Relaxed structures: I4/mcm CuAl2(110) on R-3c Ga2O3(0001)

1 cell of CuAl2(110) on 1 of Ga2O3(0001), with [1-11] along [1-210]; the film is strained by +4.0% and +1.9% in the plane and −2.4% along its normal. The learned potential PET-MAD placed the film on the substrate, for up to three pairs of terminations. DFT then relaxed up to 6 Å on each side of the interface, with the rest of the substrate held and the rest of the film rigid, and the same atoms of each slab alone.

The strained slab of I4/mcm CuAl2(110) alone (12 Al and 6 Cu atoms), relaxed in r2SCAN+rVV10:
18
Lattice="4.9855 0 0 -2.4927 4.3175 0 0 0 24" pbc="T T F"
Al 3.52 2.279 6.64
Cu 2.273 0.12 7.035
Cu 1.027 2.278 7.043
Al 4.766 0.12 7.668
Al 2.305 1.583 9.104
Al -0.248 2.977 9.104
Al 4.767 0.122 10.437
Cu 2.274 0.121 11.143
Cu 1.028 2.281 11.149
Al 3.521 2.28 11.845
Al 0.973 0.809 13.179
Al 1.083 3.756 13.18
Al 3.518 2.283 14.562
Cu 2.272 0.123 15.238
Cu 1.024 2.282 15.237
Al 4.764 0.121 15.906
Al 2.318 1.595 17.308
Al -0.275 2.969 17.308

The interface (12 Al, 6 Cu, 16 Ga and 24 O atoms), relaxed in r2SCAN+rVV10:
58
Lattice="4.9855 0 0 -2.4927 4.3175 0 0 0 43.2" pbc="T T F"
Ga 0 2.878 7.295
O 1.554 0.06 7.43
O 4.155 1.317 7.431
O 1.766 2.94 7.429
Ga 2.492 1.438 8.319
Ga 4.985 0 8.672
O 3.268 0.106 9.669
O 0.952 1.434 9.67
O 3.258 2.776 9.669
Ga -0.001 2.879 10.526
Ga 2.493 1.44 11.088
O -0.756 1.568 11.919
O 1.513 2.878 11.919
O -0.756 4.188 11.919
Ga 0 0 12.744
Ga 0 2.878 13.332
O 3.473 0 14.156
O 0.756 1.31 14.156
O -1.736 3.008 14.156
Ga 2.493 1.439 14.981
Ga 0 0 15.569
O 1.736 0.129 16.393
O 4.005 1.439 16.393
O 1.736 2.749 16.393
Ga 0 2.878 17.218
Ga 2.493 1.439 17.806
O 0.762 1.561 18.638
O -1.51 2.871 18.632
O 0.757 4.186 18.625
Ga 2.493 4.309 19.449
Ga 0.008 2.865 20.043
O -0.742 1.292 20.865
O 1.745 3.018 20.852
O -0.959 4.29 20.875
Ga 2.502 1.442 21.62
Ga -2.47 4.291 22.31
O 1.04 1.428 23.038
O 3.235 2.674 23.108
O 3.322 0.113 23.218
Ga 0.026 2.84 24.101
Al 2.458 1.382 24.337
Al -1.603 4.051 25.764
Al 0.061 2.116 26.703
Cu 2.534 2.017 26.981
Cu 1.365 4.248 27.274
Al -1.067 4.279 28.23
Al 1.322 2.773 29.336
Al 3.867 1.397 29.361
Al -1.191 4.236 30.765
Cu 2.546 2.076 31.468
Cu 1.3 4.235 31.469
Al 0.055 2.076 32.166
Al 2.513 0.614 33.499
Al 2.575 3.532 33.5
Al 0.053 2.077 34.924
Cu 2.545 2.075 35.568
Cu 1.3 4.234 35.571
Al -1.193 4.235 35.92

The strained slab of I4/mcm CuAl2(110) alone (12 Al and 6 Cu atoms), relaxed in r2SCAN+rVV10:
18
Lattice="4.9855 0 0 -2.4927 4.3175 0 0 0 24" pbc="T T F"
Al 2.511 0.557 6.676
Al 2.576 3.567 6.678
Al 0.049 2.059 8.124
Cu 2.542 2.06 8.746
Cu 1.295 4.218 8.765
Al -1.197 4.219 9.429
Al 3.84 1.373 10.822
Al 1.246 2.745 10.822
Al -1.193 4.218 12.156
Cu 2.544 2.058 12.859
Cu 1.298 4.217 12.86
Al 0.053 2.058 13.557
Al 2.51 0.596 14.891
Al 2.573 3.514 14.891
Al 0.051 2.059 16.315
Cu 2.543 2.057 16.959
Cu 1.298 4.216 16.962
Al -1.195 4.216 17.311
